Relaxed structures from a DFT study of vanadium on W's site in free-standing monolayer WSe2 (2H) under 4% biaxial tension

They can include metastable forms and reference structures, such as a clean host or a free molecule. Learned potentials proposed many of the starting structures, and made any amorphous part.

A slab (Se72VW35, charge +2, net moment 3 μB), relaxed in r2SCAN+rVV10:
108
Lattice="20.5869 0 0 -10.2934 17.8287 0 0 0 19" pbc="T T F"
Se 0.001 2 7.92
Se 3.416 1.975 7.889
Se 6.861 1.982 7.878
Se 10.294 1.983 7.877
Se 13.726 1.982 7.877
Se 17.171 1.976 7.888
Se 5.147 4.95 7.879
Se 15.441 4.95 7.88
Se -1.719 4.988 7.866
Se 1.719 4.989 7.865
Se 8.577 4.951 7.881
Se 12.01 4.951 7.881
Se -3.434 7.929 7.878
Se 0 7.933 7.88
Se 3.434 7.929 7.879
Se 6.864 7.923 7.879
Se 10.294 7.922 7.88
Se 13.723 7.922 7.879
Se -5.143 10.89 7.877
Se -1.716 10.897 7.879
Se 1.716 10.897 7.879
Se 5.144 10.89 7.877
Se 8.577 10.893 7.88
Se 12.01 10.894 7.88
Se -6.852 13.855 7.881
Se -3.424 13.862 7.878
Se 0.001 13.865 7.877
Se 3.424 13.862 7.878
Se 6.852 13.856 7.882
Se 10.295 13.865 7.877
Se -8.563 16.835 7.908
Se -5.12 16.824 7.868
Se -1.712 16.839 7.881
Se 1.713 16.839 7.881
Se 5.122 16.824 7.87
Se 8.564 16.834 7.907
W 6.866 0.003 9.5
W 10.293 0.008 9.5
W 13.721 0.003 9.5
W -1.719 3.035 9.5
W 1.717 3.039 9.5
W 5.142 2.968 9.5
W 8.578 2.967 9.5
W 12.011 2.968 9.5
W 15.445 2.967 9.5
W -3.433 5.949 9.5
W 3.434 5.947 9.5
W 6.862 5.944 9.5
W 10.293 5.944 9.5
W 13.725 5.943 9.5
W 0 5.953 9.5
W -1.719 8.918 9.5
W 1.72 8.919 9.5
W 5.149 8.915 9.5
W 8.578 8.911 9.5
W 12.01 8.911 9.5
W 15.437 8.915 9.5
W -6.856 11.874 9.5
W -3.429 11.882 9.5
W 0 11.889 9.5
W 3.43 11.882 9.5
W 6.857 11.874 9.5
W 10.293 11.888 9.5
W -8.569 14.84 9.5
W 8.571 14.843 9.5
W -5.136 14.854 9.5
W -1.712 14.853 9.5
W 1.713 14.853 9.5
W 5.135 14.853 9.5
W -6.819 17.794 9.5
W 6.824 17.797 9.5
V 10.294 17.804 9.5
Se 0.001 2 11.08
Se 3.416 1.975 11.111
Se 6.861 1.983 11.122
Se 10.294 1.983 11.123
Se 13.726 1.982 11.123
Se 17.171 1.976 11.112
Se 5.147 4.95 11.121
Se 15.441 4.95 11.12
Se -1.719 4.988 11.134
Se 1.719 4.989 11.135
Se 8.577 4.951 11.119
Se 12.01 4.951 11.119
Se -3.434 7.929 11.122
Se 0 7.933 11.12
Se 3.434 7.929 11.121
Se 6.864 7.923 11.121
Se 10.294 7.922 11.12
Se 13.723 7.922 11.121
Se -5.143 10.89 11.123
Se -1.716 10.897 11.121
Se 1.716 10.897 11.121
Se 5.144 10.89 11.123
Se 8.577 10.893 11.12
Se 12.01 10.894 11.12
Se -6.851 13.855 11.12
Se -3.424 13.862 11.122
Se 0.001 13.865 11.123
Se 3.424 13.862 11.122
Se 6.852 13.856 11.119
Se 10.295 13.865 11.124
Se -8.563 16.835 11.093
Se -5.12 16.824 11.132
Se -1.712 16.839 11.119
Se 1.713 16.839 11.119
Se 5.122 16.824 11.13
Se 8.564 16.834 11.094

A slab (Se72VW35, charge +1, net moment 2 μB), relaxed in r2SCAN+rVV10:
108
Lattice="20.5869 0 0 -10.2934 17.8287 0 0 0 19" pbc="T T F"
Se 0.002 1.99 7.905
Se 3.429 1.975 7.884
Se 6.863 1.983 7.881
Se 10.295 1.984 7.877
Se 13.722 1.982 7.88
Se 17.154 1.98 7.879
Se -1.718 4.969 7.882
Se 1.717 4.975 7.879
Se 5.149 4.956 7.878
Se 8.579 4.953 7.879
Se 12.007 4.954 7.878
Se 15.439 4.957 7.878
Se -3.433 7.931 7.877
Se 0.001 7.937 7.875
Se 3.433 7.929 7.878
Se 6.862 7.924 7.876
Se 10.294 7.926 7.879
Se 13.725 7.923 7.877
Se -5.141 10.892 7.879
Se -1.713 10.895 7.877
Se 1.712 10.897 7.876
Se 5.143 10.893 7.879
Se 8.58 10.894 7.878
Se 12.007 10.895 7.879
Se -6.832 13.848 7.868
Se -3.422 13.862 7.879
Se 0.001 13.867 7.877
Se 3.422 13.861 7.877
Se 6.833 13.85 7.869
Se 10.296 13.884 7.891
Se -8.571 16.833 7.917
Se -5.12 16.83 7.875
Se -1.707 16.836 7.876
Se 1.707 16.837 7.875
Se 5.126 16.834 7.878
Se 8.571 16.831 7.913
V -0.007 0.016 9.499
W 6.876 -0.001 9.501
W 10.293 0.001 9.5
W -1.715 2.987 9.5
W 1.71 2.999 9.5
W 5.141 2.972 9.5
W 8.582 2.972 9.5
W 12.007 2.975 9.5
W 15.443 2.972 9.5
W 6.863 5.946 9.5
W 10.293 5.944 9.5
W 13.724 5.943 9.5
W -3.438 5.955 9.5
W -0.001 5.961 9.5
W 3.44 5.951 9.5
W -5.148 8.914 9.5
W -1.715 8.918 9.5
W 1.715 8.921 9.5
W 5.148 8.915 9.5
W 8.575 8.914 9.5
W 12.013 8.915 9.5
W -6.859 11.88 9.5
W -3.424 11.883 9.5
W -0.001 11.887 9.5
W 3.425 11.883 9.5
W 6.862 11.881 9.499
W 10.292 11.895 9.499
W -8.521 14.83 9.5
W 8.524 14.836 9.499
W -5.138 14.852 9.5
W -1.71 14.857 9.5
W 1.712 14.859 9.5
W 5.135 14.851 9.499
W -6.822 17.816 9.5
W 3.416 17.827 9.499
W 6.835 17.827 9.499
Se 0.001 1.99 11.094
Se 3.429 1.975 11.116
Se 6.863 1.983 11.12
Se 10.295 1.984 11.123
Se 13.723 1.982 11.12
Se 17.154 1.98 11.12
Se -1.718 4.969 11.118
Se 1.717 4.974 11.121
Se 5.149 4.956 11.122
Se 8.579 4.953 11.122
Se 12.007 4.954 11.122
Se 15.439 4.956 11.122
Se -3.433 7.93 11.123
Se 0.001 7.936 11.125
Se 3.433 7.929 11.122
Se 6.862 7.925 11.123
Se 10.294 7.927 11.121
Se 13.725 7.923 11.123
Se -5.142 10.892 11.122
Se -1.712 10.895 11.124
Se 1.712 10.897 11.124
Se 5.144 10.893 11.121
Se 8.58 10.895 11.121
Se 12.006 10.896 11.12
Se -6.833 13.848 11.132
Se -3.422 13.862 11.122
Se 0.001 13.867 11.123
Se 3.422 13.862 11.122
Se 6.833 13.851 11.13
Se 10.295 13.884 11.108
Se -8.571 16.832 11.082
Se -5.12 16.83 11.126
Se -1.707 16.836 11.124
Se 1.707 16.838 11.125
Se 5.126 16.834 11.12
Se 8.57 16.831 11.085

A slab (Se72VW35, charge +1), relaxed in r2SCAN+rVV10:
108
Lattice="20.5869 0 0 -10.2934 17.8287 0 0 0 19" pbc="T T F"
Se 0 1.963 7.916
Se 3.43 1.978 7.882
Se 6.865 1.978 7.882
Se 10.294 1.979 7.881
Se 13.723 1.979 7.883
Se 17.158 1.978 7.884
Se -1.716 4.967 7.88
Se 1.716 4.966 7.879
Se 5.147 4.953 7.88
Se 8.579 4.951 7.88
Se 12.009 4.951 7.881
Se 15.44 4.953 7.882
Se -3.431 7.929 7.88
Se 0 7.933 7.878
Se 3.431 7.929 7.878
Se 6.863 7.923 7.879
Se 10.294 7.923 7.88
Se 13.726 7.923 7.881
Se -5.141 10.892 7.88
Se -1.713 10.896 7.88
Se 1.713 10.896 7.879
Se 5.142 10.892 7.878
Se 8.577 10.894 7.882
Se 12.011 10.893 7.883
Se -6.849 13.858 7.882
Se -3.422 13.861 7.881
Se 0 13.864 7.88
Se 3.422 13.861 7.88
Se 6.849 13.858 7.881
Se 10.294 13.868 7.884
Se -8.592 16.845 7.917
Se -5.133 16.829 7.881
Se -1.71 16.834 7.88
Se 1.71 16.834 7.881
Se 5.133 16.83 7.881
Se 8.592 16.845 7.917
V 0 -0.001 9.497
W -1.717 2.989 9.497
W 1.718 2.989 9.496
W 5.143 2.968 9.497
W 8.579 2.97 9.5
W 12.008 2.969 9.5
W 15.445 2.968 9.499
W 6.862 5.943 9.498
W 10.294 5.942 9.5
W 13.725 5.943 9.5
W -3.433 5.951 9.499
W 0.001 5.954 9.497
W 3.433 5.951 9.497
W -5.145 8.914 9.501
W -1.715 8.918 9.5
W 1.716 8.918 9.499
W 5.145 8.914 9.498
W 8.577 8.913 9.499
W 12.01 8.913 9.5
W -6.855 11.879 9.5
W -3.427 11.882 9.501
W 0 11.885 9.501
W 3.427 11.883 9.5
W 6.855 11.879 9.499
W 10.294 11.889 9.499
W -8.562 14.845 9.498
W 5.137 14.85 9.499
W 8.563 14.845 9.498
W -5.136 14.85 9.5
W -1.711 14.854 9.502
W 1.712 14.853 9.501
W -6.845 17.82 9.497
W -3.423 17.824 9.5
W 0 17.826 9.501
W 3.423 17.825 9.5
W 6.845 17.82 9.498
Se 0 1.964 11.077
Se 3.428 1.979 11.111
Se 6.863 1.979 11.116
Se 10.293 1.98 11.12
Se 13.724 1.979 11.117
Se 17.16 1.978 11.112
Se -1.715 4.966 11.116
Se 1.716 4.965 11.115
Se 5.146 4.953 11.115
Se 8.577 4.952 11.118
Se 12.009 4.951 11.119
Se 15.441 4.953 11.117
Se -3.43 7.928 11.12
Se 0.001 7.932 11.119
Se 3.432 7.928 11.118
Se 6.862 7.923 11.118
Se 10.293 7.923 11.119
Se 13.725 7.923 11.12
Se -5.142 10.891 11.121
Se -1.713 10.895 11.122
Se 1.714 10.895 11.121
Se 5.142 10.891 11.12
Se 8.577 10.894 11.116
Se 12.011 10.894 11.117
Se -6.85 13.859 11.118
Se -3.423 13.861 11.121
Se 0 13.863 11.122
Se 3.424 13.861 11.121
Se 6.851 13.858 11.117
Se 10.294 13.869 11.113
Se -8.592 16.846 11.078
Se -5.135 16.83 11.117
Se -1.711 16.835 11.121
Se 1.711 16.834 11.121
Se 5.135 16.83 11.117
Se 8.593 16.846 11.078

A slab (Se72VW35, charge +1, net moment 4 μB), relaxed in r2SCAN+rVV10:
108
Lattice="20.5869 0 0 -10.2934 17.8287 0 0 0 19" pbc="T T F"
Se 3.415 1.982 7.891
Se 6.862 1.985 7.88
Se 10.293 1.982 7.875
Se 13.726 1.985 7.88
Se 17.172 1.981 7.89
Se 0.001 2.058 7.901
Se -1.724 5.013 7.867
Se 1.725 5.015 7.865
Se 5.149 4.957 7.879
Se 8.578 4.952 7.879
Se 12.01 4.951 7.879
Se 15.438 4.956 7.879
Se -3.434 7.942 7.876
Se 0 7.949 7.879
Se 3.434 7.942 7.876
Se 6.864 7.922 7.875
Se 10.293 7.918 7.878
Se 13.724 7.922 7.875
Se -5.139 10.887 7.875
Se -1.713 10.906 7.874
Se 1.714 10.905 7.874
Se 5.139 10.887 7.876
Se 8.574 10.884 7.88
Se 12.014 10.883 7.88
Se -6.824 13.833 7.858
Se 6.823 13.832 7.858
Se -3.421 13.865 7.881
Se 0 13.869 7.874
Se 3.421 13.865 7.881
Se 10.293 13.852 7.888
Se -8.573 16.812 7.928
Se -5.122 16.826 7.869
Se -1.711 16.841 7.878
Se 1.711 16.841 7.878
Se 5.123 16.826 7.871
Se 8.574 16.811 7.927
W 6.867 0.002 9.5
W 10.294 0.005 9.5
W 13.719 0.003 9.5
V -0.001 0.094 9.5
W 5.138 2.972 9.5
W 8.582 2.97 9.5
W 12.005 2.969 9.5
W 15.451 2.97 9.5
W -1.72 3.066 9.5
W 1.72 3.069 9.5
W 6.861 5.946 9.5
W 10.294 5.94 9.5
W 13.726 5.947 9.5
W -3.441 5.966 9.5
W 0.001 5.969 9.5
W 3.441 5.967 9.5
W -5.148 8.914 9.5
W -1.718 8.934 9.5
W 1.718 8.933 9.5
W 5.149 8.914 9.5
W 8.576 8.906 9.5
W 12.011 8.906 9.5
W -6.848 11.873 9.5
W -3.427 11.882 9.5
W 0 11.892 9.5
W 3.426 11.883 9.5
W 6.848 11.873 9.5
W 10.294 11.872 9.5
W -8.515 14.769 9.5
W -5.144 14.85 9.5
W 5.144 14.848 9.5
W 8.514 14.77 9.5
W -1.705 14.86 9.5
W 1.705 14.859 9.5
W -6.806 17.805 9.5
W 6.81 17.806 9.5
Se 3.415 1.982 11.109
Se 6.862 1.985 11.12
Se 10.293 1.982 11.125
Se 13.725 1.985 11.12
Se 17.172 1.981 11.11
Se 0.001 2.058 11.099
Se -1.724 5.013 11.133
Se 1.725 5.015 11.135
Se 5.149 4.957 11.121
Se 8.578 4.952 11.121
Se 12.01 4.951 11.12
Se 15.438 4.956 11.12
Se -3.434 7.942 11.124
Se 0 7.949 11.121
Se 3.434 7.942 11.124
Se 6.864 7.922 11.125
Se 10.293 7.918 11.122
Se 13.724 7.922 11.124
Se -5.139 10.887 11.124
Se -1.713 10.906 11.126
Se 1.714 10.905 11.126
Se 5.138 10.887 11.124
Se 8.573 10.883 11.12
Se 12.014 10.883 11.12
Se -6.824 13.833 11.142
Se 6.823 13.832 11.142
Se -3.421 13.865 11.119
Se 0 13.869 11.126
Se 3.42 13.865 11.119
Se 10.292 13.852 11.112
Se -8.573 16.812 11.072
Se -5.122 16.825 11.131
Se -1.711 16.841 11.122
Se 1.711 16.841 11.122
Se 5.123 16.826 11.129
Se 8.574 16.811 11.073

A slab (Se72VW35, net moment 1 μB), relaxed in r2SCAN+rVV10:
108
Lattice="20.5869 0 0 -10.2934 17.8287 0 0 0 19" pbc="T T F"
Se 0.001 1.984 7.916
Se 3.426 1.977 7.884
Se 6.863 1.98 7.881
Se 10.294 1.981 7.879
Se 13.726 1.98 7.881
Se 17.164 1.975 7.886
Se -1.718 4.974 7.879
Se 1.717 4.972 7.88
Se 5.146 4.952 7.881
Se 8.578 4.952 7.88
Se 12.009 4.952 7.88
Se 15.44 4.951 7.88
Se -3.432 7.929 7.878
Se 0 7.934 7.877
Se 3.432 7.929 7.878
Se 6.863 7.923 7.88
Se 10.293 7.923 7.879
Se 13.724 7.923 7.879
Se -5.142 10.891 7.877
Se -1.713 10.895 7.877
Se 1.715 10.895 7.878
Se 5.142 10.89 7.878
Se 8.577 10.895 7.881
Se 12.009 10.895 7.882
Se -6.845 13.855 7.879
Se -3.421 13.861 7.877
Se 0.001 13.864 7.877
Se 3.423 13.86 7.878
Se 6.846 13.854 7.881
Se 10.294 13.873 7.884
Se -8.574 16.835 7.916
Se -5.128 16.829 7.879
Se -1.71 16.835 7.877
Se 1.71 16.836 7.878
Se 5.126 16.828 7.879
Se 8.574 16.836 7.918
W 10.293 -0.001 9.5
W -1.714 3.001 9.501
W 1.718 2.998 9.501
W 5.143 2.969 9.5
W 8.58 2.971 9.5
W 12.009 2.97 9.5
W 15.446 2.968 9.5
W 6.862 5.942 9.5
W 10.293 5.943 9.5
W 13.725 5.942 9.5
W -3.436 5.952 9.5
W -0.001 5.959 9.5
W 3.435 5.952 9.501
W -5.146 8.915 9.499
W -1.715 8.918 9.499
W 1.715 8.918 9.5
W 5.145 8.914 9.5
W 8.579 8.914 9.5
W 12.009 8.913 9.5
W -6.855 11.877 9.5
W -3.427 11.882 9.499
W 0 11.885 9.499
W 3.428 11.883 9.5
W 6.854 11.876 9.501
W 10.293 11.891 9.501
W -8.553 14.841 9.501
W -5.132 14.849 9.5
W 5.132 14.849 9.501
W 8.556 14.842 9.502
W -1.71 14.854 9.499
W 1.712 14.854 9.5
V -10.291 17.827 9.501
W -6.838 17.816 9.501
W -3.42 17.825 9.5
W 3.421 17.827 9.501
W 6.835 17.812 9.502
Se 0 1.984 11.085
Se 3.427 1.977 11.117
Se 6.864 1.98 11.119
Se 10.294 1.981 11.121
Se 13.725 1.981 11.12
Se 17.163 1.976 11.116
Se -1.718 4.975 11.122
Se 1.717 4.973 11.121
Se 5.147 4.952 11.12
Se 8.578 4.952 11.121
Se 12.009 4.952 11.12
Se 15.44 4.951 11.12
Se -3.432 7.929 11.121
Se 0 7.935 11.123
Se 3.432 7.929 11.122
Se 6.863 7.923 11.12
Se 10.294 7.923 11.121
Se 13.724 7.923 11.12
Se -5.141 10.891 11.122
Se -1.713 10.895 11.121
Se 1.714 10.896 11.121
Se 5.142 10.89 11.123
Se 8.577 10.895 11.12
Se 12.009 10.894 11.119
Se -6.843 13.854 11.122
Se -3.421 13.86 11.122
Se 0.001 13.864 11.122
Se 3.422 13.86 11.123
Se 6.845 13.854 11.121
Se 10.295 13.873 11.118
Se -8.572 16.835 11.087
Se -5.127 16.828 11.121
Se -1.709 16.835 11.122
Se 1.71 16.835 11.121
Se 5.125 16.828 11.123
Se 8.574 16.835 11.086

A slab (Se72VW35, net moment 3 μB), relaxed in r2SCAN+rVV10:
108
Lattice="20.5869 0 0 -10.2934 17.8287 0 0 0 19" pbc="T T F"
Se -0.026 1.991 7.936
Se 3.418 1.969 7.893
Se 6.865 1.977 7.879
Se 10.29 1.98 7.879
Se 13.713 1.982 7.881
Se 17.147 1.984 7.892
Se 5.146 4.946 7.883
Se -1.726 5.008 7.856
Se 1.715 4.979 7.872
Se 8.575 4.952 7.881
Se 12.005 4.954 7.88
Se 15.433 4.961 7.882
Se -3.434 7.937 7.877
Se 0.003 7.935 7.882
Se 3.436 7.929 7.879
Se 6.864 7.923 7.879
Se 10.292 7.923 7.879
Se 13.721 7.926 7.879
Se -5.134 10.886 7.875
Se -1.707 10.894 7.877
Se 1.72 10.895 7.876
Se 5.146 10.891 7.876
Se 8.579 10.896 7.883
Se 12.014 10.893 7.881
Se -6.833 13.839 7.881
Se -3.409 13.852 7.876
Se 0.007 13.859 7.876
Se 3.426 13.858 7.881
Se 6.859 13.861 7.882
Se 10.3 13.866 7.877
Se -8.513 16.803 7.892
Se -5.096 16.813 7.874
Se -1.7 16.83 7.878
Se 1.707 16.833 7.878
Se 5.099 16.817 7.86
Se 8.557 16.86 7.929
W 1.722 3.027 9.5
W 5.142 2.957 9.5
W 8.576 2.968 9.5
W 12.001 2.973 9.5
W 15.429 2.976 9.5
W -1.76 3.08 9.5
W 6.86 5.945 9.5
W 10.291 5.944 9.5
W 13.72 5.948 9.5
W -3.434 5.964 9.5
W -0.007 5.952 9.5
W 3.432 5.95 9.5
W -5.146 8.916 9.5
W -1.716 8.921 9.5
W 1.722 8.921 9.5
W 5.15 8.914 9.5
W 8.579 8.912 9.5
W 12.006 8.914 9.5
W -6.842 11.864 9.5
W -3.42 11.878 9.5
W 0.007 11.882 9.5
W 3.433 11.877 9.5
W 6.854 11.88 9.5
W 10.3 11.891 9.5
W -8.547 14.83 9.5
W -5.116 14.838 9.5
W -1.701 14.847 9.5
W 8.581 14.831 9.5
W 1.711 14.852 9.5
W 5.136 14.857 9.5
V -10.205 17.753 9.499
W -6.801 17.78 9.5
W -3.407 17.825 9.5
W 0.002 17.827 9.5
W 3.416 17.822 9.5
W 6.759 17.81 9.5
Se -0.027 1.991 11.064
Se 3.417 1.969 11.108
Se 6.865 1.977 11.122
Se 10.29 1.98 11.122
Se 13.713 1.982 11.119
Se 17.147 1.984 11.108
Se 5.146 4.946 11.117
Se -1.726 5.008 11.143
Se 1.715 4.979 11.128
Se 8.575 4.952 11.119
Se 12.005 4.954 11.12
Se 15.434 4.961 11.119
Se -3.434 7.937 11.123
Se 0.003 7.935 11.118
Se 3.435 7.929 11.122
Se 6.864 7.923 11.122
Se 10.292 7.923 11.122
Se 13.721 7.926 11.121
Se -5.134 10.887 11.125
Se -1.707 10.894 11.123
Se 1.72 10.895 11.124
Se 5.146 10.891 11.124
Se 8.579 10.896 11.117
Se 12.014 10.893 11.12
Se -6.833 13.84 11.119
Se -3.409 13.852 11.124
Se 0.007 13.859 11.124
Se 3.426 13.858 11.12
Se 6.859 13.861 11.118
Se 10.3 13.866 11.123
Se -8.512 16.803 11.108
Se -5.096 16.813 11.126
Se -1.7 16.83 11.122
Se 1.707 16.833 11.123
Se 5.099 16.817 11.14
Se 8.558 16.86 11.071

A slab (Se72VW35, charge +1, net moment 2 μB), relaxed in HSE06:
108
Lattice="20.5122 0 0 -10.2561 17.7641 0 0 0 19" pbc="T T F"
Se 0.001 2.003 7.911
Se 3.408 1.961 7.897
Se 6.838 1.977 7.883
Se 10.257 1.977 7.88
Se 13.669 1.976 7.883
Se 17.087 1.977 7.879
Se 5.13 4.935 7.88
Se 8.546 4.935 7.883
Se 11.962 4.937 7.88
Se 15.379 4.939 7.882
Se -1.718 4.958 7.884
Se 1.71 4.973 7.874
Se -3.422 7.902 7.878
Se -0.001 7.908 7.879
Se 3.42 7.901 7.882
Se 6.838 7.895 7.88
Se 10.256 7.896 7.883
Se 13.672 7.893 7.88
Se -5.121 10.846 7.881
Se -1.706 10.854 7.88
Se 1.707 10.857 7.878
Se 5.124 10.851 7.882
Se 8.547 10.854 7.88
Se 11.963 10.854 7.883
Se -6.796 13.786 7.868
Se -3.404 13.808 7.882
Se 0.003 13.814 7.88
Se 3.406 13.811 7.879
Se 6.803 13.796 7.873
Se 10.261 13.834 7.898
Se -8.511 16.756 7.921
Se -5.081 16.757 7.869
Se -1.697 16.776 7.88
Se 1.701 16.776 7.878
Se 5.103 16.773 7.883
Se 8.521 16.761 7.911
W 10.258 0.003 9.5
W 13.656 -0.001 9.5
W 17.064 0.003 9.5
V 20.499 0.006 9.5
W 1.693 3.023 9.5
W 5.122 2.962 9.5
W 8.549 2.959 9.5
W 11.962 2.965 9.5
W 15.383 2.962 9.5
W 18.787 2.983 9.5
W -3.428 5.937 9.5
W 0 5.941 9.5
W 3.426 5.926 9.5
W 6.836 5.923 9.5
W 10.255 5.922 9.5
W 13.67 5.921 9.5
W -1.712 8.885 9.5
W 1.708 8.889 9.5
W 5.13 8.881 9.5
W 8.544 8.882 9.5
W 11.968 8.881 9.5
W 15.382 8.879 9.5
W -6.83 11.832 9.5
W -3.412 11.835 9.5
W 0 11.842 9.5
W 3.411 11.839 9.5
W 6.837 11.834 9.5
W 10.253 11.848 9.5
W -8.471 14.761 9.5
W -5.113 14.794 9.5
W -1.7 14.801 9.5
W 1.705 14.804 9.5
W 5.111 14.794 9.5
W 8.482 14.784 9.5
W -6.764 17.724 9.5
W -3.404 17.762 9.5
Se 0.001 2.003 11.09
Se 3.408 1.961 11.103
Se 6.838 1.977 11.117
Se 10.257 1.977 11.12
Se 13.669 1.976 11.117
Se 17.087 1.977 11.121
Se 5.13 4.936 11.12
Se 8.546 4.935 11.117
Se 11.962 4.937 11.12
Se 15.379 4.939 11.118
Se -1.718 4.957 11.116
Se 1.71 4.973 11.126
Se -3.422 7.902 11.122
Se -0.001 7.908 11.121
Se 3.42 7.901 11.117
Se 6.838 7.895 11.12
Se 10.256 7.896 11.117
Se 13.672 7.893 11.12
Se -5.121 10.846 11.119
Se -1.706 10.854 11.12
Se 1.707 10.857 11.121
Se 5.124 10.851 11.117
Se 8.547 10.854 11.12
Se 11.963 10.854 11.117
Se -6.796 13.785 11.132
Se -3.403 13.808 11.118
Se 0.003 13.814 11.12
Se 3.406 13.811 11.12
Se 6.802 13.795 11.127
Se 10.261 13.834 11.102
Se -8.511 16.756 11.078
Se -5.081 16.757 11.131
Se -1.697 16.775 11.119
Se 1.701 16.776 11.122
Se 5.103 16.773 11.117
Se 8.521 16.761 11.089

A slab (Se72VW35, charge +1), relaxed in HSE06:
108
Lattice="20.5122 0 0 -10.2561 17.7641 0 0 0 19" pbc="T T F"
Se 0 1.958 7.939
Se 3.418 1.974 7.892
Se 6.839 1.974 7.886
Se 10.256 1.975 7.882
Se 13.674 1.973 7.887
Se 17.097 1.972 7.897
Se 5.128 4.938 7.889
Se 8.547 4.935 7.883
Se 11.965 4.935 7.883
Se 15.384 4.936 7.888
Se -1.709 4.954 7.89
Se 1.711 4.953 7.891
Se -3.419 7.901 7.882
Se 0.001 7.906 7.884
Se 3.42 7.902 7.885
Se 6.837 7.895 7.885
Se 10.255 7.895 7.883
Se 13.674 7.895 7.882
Se -5.123 10.851 7.879
Se -1.707 10.856 7.879
Se 1.709 10.856 7.881
Se 5.123 10.851 7.884
Se 8.544 10.854 7.889
Se 11.966 10.854 7.886
Se -6.824 13.807 7.887
Se -3.41 13.811 7.879
Se 0 13.814 7.878
Se 3.41 13.81 7.883
Se 6.822 13.806 7.891
Se 10.255 13.817 7.893
Se -8.562 16.785 7.936
Se -5.114 16.77 7.886
Se -1.704 16.775 7.879
Se 1.704 16.774 7.881
Se 5.111 16.767 7.89
Se 8.561 16.785 7.94
W 10.256 -0.001 9.498
W 13.663 -0.002 9.502
W -1.713 2.988 9.508
W 1.713 2.982 9.507
W 5.125 2.958 9.503
W 8.549 2.962 9.5
W 11.964 2.96 9.5
W 15.39 2.958 9.504
W -3.423 5.932 9.503
W 0.001 5.937 9.505
W 3.422 5.933 9.505
W 6.838 5.922 9.502
W 10.256 5.921 9.5
W 13.674 5.923 9.5
W -5.127 8.883 9.498
W -1.709 8.888 9.499
W 1.709 8.887 9.502
W 5.127 8.883 9.503
W 8.546 8.881 9.502
W 11.966 8.88 9.5
W -6.83 11.835 9.499
W -3.414 11.839 9.496
W 0 11.843 9.497
W 3.414 11.84 9.501
W 6.829 11.833 9.504
W 10.257 11.847 9.503
W -8.532 14.786 9.504
W -5.115 14.797 9.499
W -1.705 14.801 9.496
W 1.704 14.8 9.498
W 5.115 14.795 9.504
W 8.529 14.789 9.507
V -10.248 17.761 9.507
W -6.816 17.759 9.504
W -3.408 17.761 9.499
W 6.812 17.753 9.508
Se 0.001 1.958 11.076
Se 3.421 1.974 11.117
Se 6.842 1.972 11.115
Se 10.256 1.973 11.116
Se 13.67 1.973 11.116
Se 17.094 1.973 11.117
Se 5.13 4.937 11.118
Se 8.549 4.934 11.118
Se 11.965 4.935 11.116
Se 15.382 4.938 11.117
Se -1.711 4.958 11.12
Se 1.711 4.954 11.12
Se -3.42 7.904 11.118
Se -0.001 7.91 11.12
Se 3.419 7.904 11.122
Se 6.838 7.895 11.119
Se 10.257 7.894 11.118
Se 13.675 7.896 11.116
Se -5.121 10.852 11.116
Se -1.708 10.859 11.116
Se 1.706 10.858 11.118
Se 5.121 10.851 11.121
Se 8.545 10.853 11.117
Se 11.969 10.852 11.115
Se -6.819 13.805 11.115
Se -3.408 13.81 11.114
Se -0.002 13.814 11.116
Se 3.405 13.81 11.119
Se 6.82 13.804 11.119
Se 10.257 13.815 11.118
Se -8.559 16.784 11.075
Se -5.11 16.768 11.115
Se -1.703 16.773 11.116
Se 1.7 16.773 11.117
Se 5.106 16.767 11.12
Se 8.561 16.784 11.075
